Relaxed structures: CuAl2Se3I

The amount of Cd in CuAl2Se3I was varied, by putting it in place of one Cu atom in cells of 42 and 28 atoms. In each cell the atoms and the lattice relaxed.

Cd substituting for Cu in CuAl2Se3I (Cm), 16.7% Cd, relaxed in r2SCAN:
42
Lattice="-5.4324 5.9581 -6.9254 5.4324 5.9581 6.9254 7.7526 -5.9581 -6.9405" pbc="T T T"
Al 1.577 1.997 -10.311
Se 2.17 0 -9.118
Se 2.143 3.992 -9.113
I 5.164 -1.993 -7.389
I 5.164 1.993 -7.389
I -1.469 3.975 -7.346
Cu 1.169 0 -6.91
Cu 1.153 4.001 -6.912
Se 8.264 0 -5.58
Se 1.663 2.004 -5.632
Se 1.618 5.958 -5.557
Se 8.284 -3.829 -5.479
Se 8.284 3.829 -5.479
Al 4.014 -1.981 -5.124
Al 4.014 1.981 -5.124
Al -2.513 3.958 -5.034
Al 3.957 5.958 -5.043
Se 4.61 0 -3.834
Se 4.597 3.96 -3.812
Se -1.987 5.958 -3.766
Se 4.597 7.956 -3.812
Al 7.036 0 -3.471
Al 0.471 2.041 -3.525
Al 7.009 3.961 -3.385
Al 0.444 5.958 -3.426
Se 1.146 0 -2.395
Se 7.576 1.967 -2.188
Se 1.03 3.968 -2.206
Se 1.03 7.948 -2.206
I 10.404 0 -0.486
I 3.963 1.983 -0.421
I 3.992 5.958 -0.448
Cd 0.043 0 -0.031
Cu 6.585 1.957 0.013
Cu 0.018 4.022 -0.017
Cu 0.018 7.894 -0.017
Se 7.096 3.954 1.293
Al 2.873 5.958 1.827
Al 2.92 2 1.892
Se 3.478 3.998 3.143
Se 3.478 7.918 3.143
Al 5.904 3.917 3.401

Cd substituting for Cu in CuAl2Se3I (Cm), 16.7% Cd, relaxed in PBEsol:
42
Lattice="-5.3685 5.9284 -6.8192 5.3685 5.9284 6.8192 7.6855 -5.9284 -6.8529" pbc="T T T"
Al 1.577 1.987 -10.159
Se 2.226 0 -8.97
Se 2.199 3.972 -8.964
I 5.12 -1.984 -7.324
I 5.12 1.984 -7.324
I -1.438 3.954 -7.275
Cu 1.134 3.978 -6.828
Se 8.167 0 -5.556
Se 1.632 1.991 -5.594
Se 1.588 5.928 -5.521
Se 8.193 -3.794 -5.446
Se 8.193 3.794 -5.446
Al 3.979 -1.971 -5.051
Al 3.979 1.971 -5.051
Al -2.476 3.938 -4.959
Al 3.922 5.928 -4.969
Se 4.544 0 -3.729
Se 4.526 3.937 -3.704
Se -1.988 5.928 -3.653
Se 4.526 7.92 -3.704
Al 0.474 2.031 -3.47
Al 6.976 0 -3.428
Al 0.448 5.928 -3.374
Al 6.946 3.942 -3.34
Se 1.2 0 -2.347
Se 1.085 3.949 -2.154
Se 1.085 7.907 -2.154
Se 7.567 1.956 -2.145
I 10.297 0 -0.521
I 3.93 1.974 -0.456
I 3.957 5.928 -0.485
Cd 0.035 0 -0.032
Cu 6.503 1.95 -0.009
Cu -0.006 4.002 -0.037
Cu 6.52 5.928 -0.012
Cu -0.006 7.855 -0.037
Se 7.001 3.937 1.225
Al 2.84 5.928 1.793
Al 2.893 1.99 1.86
Se 3.411 3.981 3.147
Se 3.411 7.876 3.147
Al 5.842 3.897 3.349

Cd substituting for Cu in CuAl2Se3I (Cm), 25% Cd, relaxed in r2SCAN:
28
Lattice="-6.5978 -6.0159 0.0144 -5.4292 2.005 -6.9416 1.1653 -8.0177 -6.9532" pbc="T T T"
Se -10.334 -9.888 -12.417
Al -7.946 -10.005 -11.984
Se -7.406 -7.989 -10.737
Al -4.993 -8.014 -10.313
Al -5.001 -3.995 -10.321
Se -4.43 -10.045 -9.148
Se -4.432 -6.001 -9.125
Se -4.418 -1.987 -9.134
I -8.03 -10.035 -7.38
I -1.601 -8.027 -7.428
I -8.051 -6.02 -7.349
I -8.051 -2.005 -7.345
Cd -11.965 -4.005 -6.964
Cu -5.422 -10.004 -6.948
Cu -5.42 -6.012 -6.909
Cu -5.425 -2.022 -6.943
Se -4.95 -8.025 -5.624
Se -4.93 -4.003 -5.636
Se -4.909 -0.127 -5.479
Al -2.61 -8.008 -5.054
Al -2.573 -4.013 -5.122
Al -9.115 -6.043 -5.044
Se -1.983 -5.997 -3.831
Se -8.57 -4.018 -3.794
Se -1.974 -2.042 -3.809
Al -6.146 -8.088 -3.512
Al -6.137 -3.96 -3.526
Se -5.485 -6.022 -2.41

Cd substituting for Cu in CuAl2Se3I (Cm), 25% Cd, relaxed in PBEsol:
28
Lattice="-6.533 -5.9917 0.0238 -5.3645 1.9955 -6.8274 1.1611 -7.9823 -6.847" pbc="T T T"
Se -10.23 -9.83 -12.246
Al -7.843 -9.962 -11.786
Se -7.348 -11.984 -10.514
Se -7.348 -7.955 -10.5
Al -4.928 -7.979 -10.139
Al -4.932 -3.975 -10.148
Se -4.312 -10.001 -8.978
Se -4.311 -5.974 -8.956
Se -4.295 -1.978 -8.963
I -7.943 -9.998 -7.289
I -1.58 -7.995 -7.343
I -7.958 -5.998 -7.262
I -7.961 -2.002 -7.262
Cu -5.383 -9.956 -6.85
Cu -5.38 -5.987 -6.812
Cu -5.389 -2.022 -6.848
Se -4.917 -7.987 -5.573
Se -4.897 -3.991 -5.582
Se -4.872 -0.147 -5.425
Al -2.583 -7.971 -4.965
Al -9.015 -6.019 -4.951
Al -2.544 -3.994 -5.034
Se -1.986 -5.966 -3.709
Se -1.977 -2.032 -3.69
Al -6.071 -3.943 -3.458
Al -6.079 -8.055 -3.444
Se -5.367 -5.997 -2.351
Cd -6.481 -5.985 -0.011
